Relaxed surfaces of SrZr2CN2 (R-3m)

Miller indices refer to the conventional cell with roughly a = 3.3 Å, c = 52.6 Å. A slab's termination, or an adsorbate's site, needn't be the most stable one. Unless it was free, the lattice is the bulk crystal's, which may come from another functional.

A (0001) slab (4 C, 8 N, 4 Sr and 8 Zr atoms), relaxed in r2SCAN with the first 12 atoms held:
24
Lattice="3.3463 0 0 0 5.796 0 0 0 32.7289" pbc="T T F"
Sr 1.673 0.966 13.627
Sr 0 3.864 13.627
N 0 0 15.408
N 1.673 2.898 15.408
Zr 0 1.932 16.586
Zr 1.673 4.83 16.586
C 1.673 0.966 17.967
C 0 3.864 17.967
Zr 0 0 19.328
Zr 1.673 2.898 19.328
C 0 1.932 20.688
C 1.673 4.83 20.688
Sr 0 5.676 7.989
N 1.673 0.863 9.44
N 0 3.945 9.635
Zr 0 2.046 10.573
Zr 1.673 4.851 10.753
N 1.673 2.854 11.832
N 0 5.791 11.968
Zr 1.673 0.953 22.041
Zr 0 3.929 22.165
N 0 0.065 23.122
N 1.673 2.815 23.29
Sr 0 1.833 24.795

A (0001) slab (2 C, 4 N, 2 Sr and 4 Zr atoms), relaxed in r2SCAN with the first 4 atoms held:
12
Lattice="3.3463 0 0 -1.6732 2.898 0 0 0 30.9475" pbc="T T F"
Sr 1.673 0.966 13.627
N 0 0 15.408
Zr 0 1.932 16.586
C 1.673 0.966 17.967
Sr 0 0 7.785
N 1.673 0.966 9.389
Zr 0 1.932 10.664
N 0 0 11.811
Zr 0 0 19.375
C 0 1.932 20.576
Zr 1.673 0.966 22.215
N 0 0 22.956

A (10-14) slab (8 C, 16 N, 8 Sr and 16 Zr atoms), relaxed in r2SCAN with the first 20 atoms held:
48
Lattice="3.3463 0 0 0 17.7545 0 0 0 28.9469" pbc="T T F"
N 1.673 12.072 12.206
C 0 6.708 12.412
Sr 0 14.021 12.761
Zr 1.673 8.247 13.059
Zr 1.673 17.124 13.059
Sr 0 2.472 13.357
C 0 9.785 13.706
N 1.673 4.421 13.912
Zr 1.673 11.343 14.348
N 0 16.171 14.261
Zr 0 5.78 14.599
N 1.673 0.952 14.686
N 0 12.703 15.035
C 1.673 7.339 15.241
Sr 1.673 14.652 15.59
Zr 0 0 15.888
Zr 0 8.877 15.888
Sr 1.673 3.103 16.186
C 1.673 10.415 16.534
N 0 5.051 16.741
Sr 0 1.27 7.697
N 1.673 3.22 8.398
Zr 0 4.504 9.071
N 1.673 17.649 9.107
C 1.673 6.13 9.68
Zr 0 7.6 10.328
Zr 0 16.712 10.331
Sr 1.673 1.925 10.571
C 1.673 9.161 10.962
N 0 3.831 11.073
N 1.673 15.73 11.423
Zr 0 10.678 11.649
Zr 1.673 5.186 11.807
N 0 0.381 11.866
Zr 0 11.938 17.14
N 1.673 16.743 17.081
Zr 1.673 6.445 17.298
N 0 1.394 17.524
N 1.673 13.293 17.874
C 0 7.962 17.985
Sr 0 15.199 18.376
Zr 1.673 0.412 18.616
Zr 1.673 9.524 18.619
C 0 10.994 19.267
N 0 17.229 19.84
Zr 1.673 12.62 19.876
N 0 13.904 20.549
Sr 1.673 15.854 21.25

A (1 0 -1 10) slab (10 C, 20 N, 10 Sr and 20 Zr atoms), relaxed in r2SCAN:
60
Lattice="3.3463 0 0 0 19.8395 0 0 0 28.3727" pbc="T T F"
N 0 16.361 7.936
Sr 0 18.763 8.199
N 1.673 1.002 8.621
Zr 0 2.341 8.957
Zr 1.673 15.917 9.046
C 1.673 4.105 9.098
Zr 0 5.637 9.295
C 1.673 7.344 9.432
Zr 0 8.898 9.641
Sr 0 12.295 9.565
N 1.673 10.49 9.735
N 1.673 17.687 10.196
N 0 15.015 10.546
Sr 1.673 0.194 11.06
N 0 2.254 11.075
Zr 1.673 3.755 11.4
C 0 5.41 11.54
Zr 0 17.024 11.621
Zr 1.673 7.063 11.737
C 0 8.727 11.835
Zr 1.673 10.443 11.999
Sr 1.673 13.993 12.103
N 0 11.891 12.181
N 0 19.001 12.777
N 1.673 16.463 13.032
N 1.673 3.675 13.633
Sr 0 1.626 13.656
Zr 0 5.148 13.906
C 1.673 6.847 14.049
Zr 0 8.509 14.186
Zr 1.673 18.428 14.186
C 1.673 10.171 14.324
Zr 0 11.87 14.467
N 1.673 13.342 14.739
Sr 0 15.391 14.717
N 1.673 0.554 15.34
N 0 17.856 15.595
N 0 5.126 16.191
Sr 1.673 3.024 16.269
Zr 1.673 6.575 16.374
C 0 8.29 16.538
Zr 1.673 9.954 16.636
C 0 11.607 16.832
Zr 0 19.833 16.752
Zr 1.673 13.263 16.973
N 0 14.763 17.298
Sr 1.673 16.823 17.313
N 0 2.002 17.827
N 1.673 19.17 18.176
N 1.673 6.528 18.637
Zr 0 8.12 18.731
Sr 0 4.723 18.808
C 1.673 9.673 18.941
Zr 0 11.381 19.078
Zr 1.673 1.1 19.326
C 1.673 12.913 19.274
Zr 0 14.676 19.415
N 1.673 16.015 19.752
Sr 0 18.094 20.174
N 0 0.656 20.437

A (10-17) slab (8 C, 16 N, 8 Sr and 16 Zr atoms), relaxed in r2SCAN with the first 21 atoms held:
48
Lattice="3.3463 0 0 -1.6732 18.6015 0 0 0 27.7093" pbc="T T F"
Zr 1.673 5.614 11.927
N 0 13.629 11.91
N 1.673 16.2 11.944
C 0 7.232 12.332
Zr 1.673 8.87 12.73
Sr 1.673 18.553 13.099
N 0 10.319 13.202
Zr 0 15.441 13.277
N 1.673 1.962 13.352
Sr 1.673 12.329 13.454
Zr 0 3.41 13.824
C 1.673 5.048 14.221
Zr 0 6.667 14.627
N 1.673 14.682 14.61
N 0 17.253 14.644
C 1.673 8.286 15.032
Zr 0 9.924 15.43
Sr 1.673 1.005 15.799
N 1.673 11.372 15.902
Zr 1.673 16.495 15.977
N 0 3.015 16.052
Sr 1.673 16.51 7.645
N 0 18.486 8.096
Zr 0 1.29 8.562
C 1.673 2.976 8.901
Zr 0 4.522 9.32
N 0 15.288 9.342
C 1.673 6.191 9.696
Zr 0 7.708 10.162
Sr 0 17.583 10.428
N 1.673 9.26 10.5
N 0 0.925 10.639
Sr 0 11.059 10.633
Zr 1.673 14.617 10.63
Zr 1.673 2.395 11.164
C 0 4.003 11.505
Sr 0 13.443 16.181
Zr 1.673 4.459 16.396
C 0 6.076 16.83
N 1.673 18.207 17.148
Zr 1.673 7.727 17.226
N 0 15.628 17.323
C 0 9.242 17.622
Zr 1.673 11.018 18.006
N 0 12.272 18.478
Zr 0 17.359 18.602
Sr 1.673 14.421 19.112
N 1.673 16.74 19.644

A (1 0 -1 13) slab (20 C, 40 N, 20 Sr and 40 Zr atoms), relaxed in r2SCAN:
120
Lattice="6.6927 0 0 -1.6732 21.4008 0 0 0 27.133" pbc="T T F"
Zr 0.021 0.13 7.919
Sr 3.355 18.13 8.498
Sr -0.016 18.152 8.547
N -0.003 1.998 8.601
N 3.353 2.378 8.766
Sr 0.02 4.621 8.835
Sr 3.355 4.755 8.883
N 5.023 16.349 8.908
N 1.663 16.355 8.915
N 1.667 6.808 8.985
N 5.03 6.816 8.952
C 1.676 9.95 9.044
C 1.674 13.203 8.994
C 5.017 13.203 8.991
Zr -0.001 14.779 9.013
Zr 3.347 14.775 9.013
N 3.571 20.722 8.977
Zr 0.002 8.176 9.131
Zr 3.347 8.192 9.136
C 5.018 9.951 9.061
Zr 0.001 11.495 9.068
Zr 3.346 11.498 9.07
N -0.168 20.906 9.087
Zr 1.802 1.796 9.904
Zr 4.931 1.868 9.947
Sr 1.698 20.19 10.65
N 5.091 3.852 10.793
N 1.659 3.86 10.854
Sr 5.015 20.151 10.919
N -0.003 8.362 11.246
N 3.349 8.355 11.239
C -0.001 14.879 11.209
C 3.347 14.881 11.208
Zr 1.675 16.61 11.153
Zr 5.016 16.6 11.163
N 0 18.082 11.156
N 3.347 18.069 11.162
C 0 11.547 11.321
C 3.347 11.549 11.321
Zr 1.673 13.211 11.319
Zr 5.02 13.21 11.317
N 3.357 1.229 11.416
Zr 1.673 9.885 11.396
Zr 5.023 9.883 11.389
Sr 1.652 6.33 11.512
Sr 5.038 6.303 11.472
N -0.035 1.35 11.614
Zr 0.016 3.338 12.273
Zr 3.29 3.471 12.423
Sr 1.69 0.461 13.21
Sr 4.984 0.486 13.239
N 3.38 5.47 13.281
N -0.047 5.53 13.362
Zr 0.01 18.336 13.424
Zr 3.337 18.337 13.425
C 1.672 16.616 13.498
C 5.02 16.611 13.496
N 1.673 19.794 13.512
N 5.016 19.8 13.547
N 1.677 10.104 13.586
N 5.019 10.11 13.621
C 1.673 13.293 13.637
C 5.021 13.287 13.635
Zr 0 14.952 13.567
Zr 3.346 14.952 13.567
Zr -0.01 11.568 13.709
Zr 3.356 11.567 13.708
N 1.721 2.973 13.771
N 4.985 3.033 13.853
Sr -0.017 8.042 13.923
Sr 3.381 8.016 13.894
Zr 5.076 5.031 14.71
Zr 1.657 5.165 14.86
N 1.708 7.153 15.519
Sr 0.021 2.172 15.621
Sr 3.328 2.199 15.661
N 5.009 7.274 15.717
Zr 1.67 20.021 15.744
Zr 5.02 20.019 15.737
Zr 1.673 16.694 15.816
Zr 5.02 16.692 15.815
C 0 18.356 15.812
C 3.346 18.355 15.812
N 1.677 0.141 15.887
N 5.017 0.148 15.894
C 0.001 15.024 15.924
C 3.346 15.023 15.925
N 0 11.822 15.977
N 3.346 11.835 15.971
Zr 1.677 13.303 15.97
Zr 5.018 13.294 15.98
Sr 1.677 9.752 16.214
N 0.014 4.643 16.279
N 3.275 4.651 16.34
Sr 4.994 9.713 16.483
Zr 3.435 6.634 17.186
Zr -0.129 6.706 17.229
Zr 1.671 0.327 18.002
Zr 5.019 0.311 17.997
N 0.168 8.998 18.046
N 0.006 1.695 18.148
Zr 0.001 15.125 18.12
Zr 3.346 15.129 18.12
C 1.675 16.701 18.142
C 5.019 16.701 18.139
Zr -0.001 18.409 18.065
Zr 3.347 18.406 18.063
C 1.675 19.953 18.072
C 5.017 19.954 18.089
N 3.336 1.687 18.181
N 3.122 9.182 18.156
N 5.03 13.549 18.218
N 1.669 13.554 18.226
Sr 5.011 3.748 18.25
Sr 1.653 3.882 18.298
N 5.013 6.125 18.367
N 1.676 6.505 18.532
Sr 0.016 11.752 18.586
Sr 3.338 11.773 18.635
Zr 1.652 8.373 19.214
